Relaxed surfaces of EuAlSiH (P3m1)

Miller indices refer to the conventional cell with roughly a = 4.2 Å, c = 4.5 Å. A slab's termination, or an adsorbate's site, needn't be the most stable one. Unless it was free, the lattice is the bulk crystal's, which may come from another functional.

A (0001) slab (3 Al, 3 Eu, 3 H and 3 Si atoms, net moment 20.9 μB), relaxed in r2SCAN with the first 4 atoms held:
12
Lattice="4.1912 0 0 -2.0956 3.6297 0 0 0 27.5619" pbc="T T F"
Al 0 2.42 12.351
Si 2.096 1.21 12.732
Eu 0 0 14.822
H 0 2.42 15.211
Al 0 2.42 7.734
Si 2.096 1.21 8.052
Eu 0 0 10.201
H 0 2.42 10.596
Al 0 2.42 16.962
Si 2.096 1.21 17.394
Eu 0 0 19.415
H 0 2.42 20.222

A (01-11) slab (4 Al, 4 Eu, 4 H and 4 Si atoms, net moment 27.4 μB), relaxed in r2SCAN with the first 8 atoms held:
16
Lattice="4.1912 0 0 -2.0956 5.8762 0 0 0 25.1116" pbc="T T F"
Al 0 4.674 10.584
Eu 2.096 2.235 10.961
Si 2.096 5.72 11.301
H 0 3.288 11.673
Al 0 1.04 13.439
Eu 0 4.477 13.816
Si 2.096 2.086 14.155
H 2.096 5.53 14.527
Al 2.096 2.445 7.686
Eu 0 0.043 8.21
Si 0 3.497 8.37
H 2.096 1.046 8.78
Al 2.096 3.316 16.434
Eu 0 0.859 16.62
Si 0 4.486 16.915
H 2.096 1.863 17.324

A (10-11) slab (4 Al, 4 Eu, 4 H and 4 Si atoms, net moment 26 μB), relaxed in r2SCAN with the first 6 atoms held:
16
Lattice="4.1912 0 0 2.0956 5.8762 0 0 0 26.2981" pbc="T T F"
Al 2.096 4.571 11.673
Eu 2.096 1.385 12.247
Si 4.191 4.123 12.859
H 4.191 0.944 13.439
Al 4.191 2.329 14.527
Eu 2.096 5.019 15.102
H 4.191 5.338 7.762
Al 2.096 0.803 8.739
Eu 4.191 3.58 9.452
Si 4.191 0.531 10.067
H 2.096 3.197 10.559
Si 2.096 1.827 15.718
H 4.191 4.516 16.196
Al 2.096 0.015 17.423
Eu 4.191 2.77 17.882
Si 2.096 5.156 18.437

A (02-23) slab (9 Al, 9 Eu, 9 H and 9 Si atoms, net moment 61 μB), relaxed in r2SCAN with the first 14 atoms held:
36
Lattice="4.1912 0 0 -2.0956 14.2827 0 0 0 26.1983" pbc="T T F"
Al 0 13.601 11.253
H 0 3.936 11.422
Si 0 0.487 11.746
Eu 2.096 11.287 12.11
Al 2.096 7.843 12.428
H 0 12.461 12.596
Si 0 9.012 12.92
Eu 0 5.529 13.284
Al 0 2.085 13.602
H 2.096 6.703 13.771
Si 2.096 3.254 14.095
Eu 0 14.054 14.459
Al 0 10.61 14.776
H 0 0.945 14.945
H 2.096 0.737 7.302
Al 2.096 2.351 7.746
Si 0 3.182 8.446
Eu 2.096 14.206 8.674
Al 2.096 10.759 8.805
Si 0 11.973 9.354
Eu 0 8.599 9.838
Al 0 5.08 10.009
H 2.096 9.696 10.256
Si 2.096 6.274 10.498
Eu 2.096 2.79 11.055
Si 2.096 11.81 15.303
Eu 2.096 8.214 15.574
Al 2.096 4.906 16.098
H 0 9.518 16.201
Si 0 6.148 16.362
Eu 0 2.567 16.752
Al 2.096 13.551 17.218
H 2.096 3.656 17.255
Si 2.096 0.401 17.57
Eu 0 11.378 17.761
H 2.096 12.191 18.405

A (11-22) slab (7 Al, 7 Eu, 7 H and 7 Si atoms, net moment 47 μB), relaxed in r2SCAN with the first 12 atoms held:
28
Lattice="6.2387 0 0 0 7.2594 0 0 0 25.1425" pbc="T T F"
Al 5.009 4.84 10.835
Eu 2.009 3.63 10.942
Si 5.291 2.42 11.09
H 2.297 1.21 11.203
Al 3.602 1.21 12.387
Eu 0.601 0 12.494
Si 3.883 6.05 12.642
H 0.889 4.84 12.756
Al 2.194 4.84 13.939
Eu 5.432 3.63 14.047
Si 2.476 2.42 14.195
H 5.72 1.21 14.308
Al 1.882 4.822 7.928
Si 1.965 2.439 7.973
Eu 4.856 3.597 7.973
H 5.075 1.289 8.128
Al 0.21 1.205 9.141
Eu 3.429 0.069 9.366
Si 0.414 6.03 9.464
H 3.676 4.88 9.593
Eu 4.02 0.144 15.666
Si 0.972 6.034 15.703
Al 0.899 1.248 15.775
H 2.264 1.288 16.924
Eu 2.588 3.561 17.084
Al 5.692 4.773 17.052
Si 5.479 2.455 17.155
H 4.273 5.585 17.439

A (10-10) slab (3 Al, 3 Eu, 3 H and 3 Si atoms, net moment 21 μB), relaxed in r2SCAN with the first 4 atoms held:
12
Lattice="4.1912 0 0 0 4.6212 0 0 0 25.1393" pbc="T T F"
H 0 0.38 11.36
Al 0 2.142 11.36
Si 2.096 2.522 12.57
Eu 0 4.612 13.78
H 2.096 2.277 6.088
Al 2.096 2.338 7.667
Si 0 2.415 8.919
Eu 2.096 4.609 10.203
H 2.096 0.406 14.939
Al 2.096 2.206 15.011
Si 0 2.415 16.391
Eu 2.096 4.614 17.179
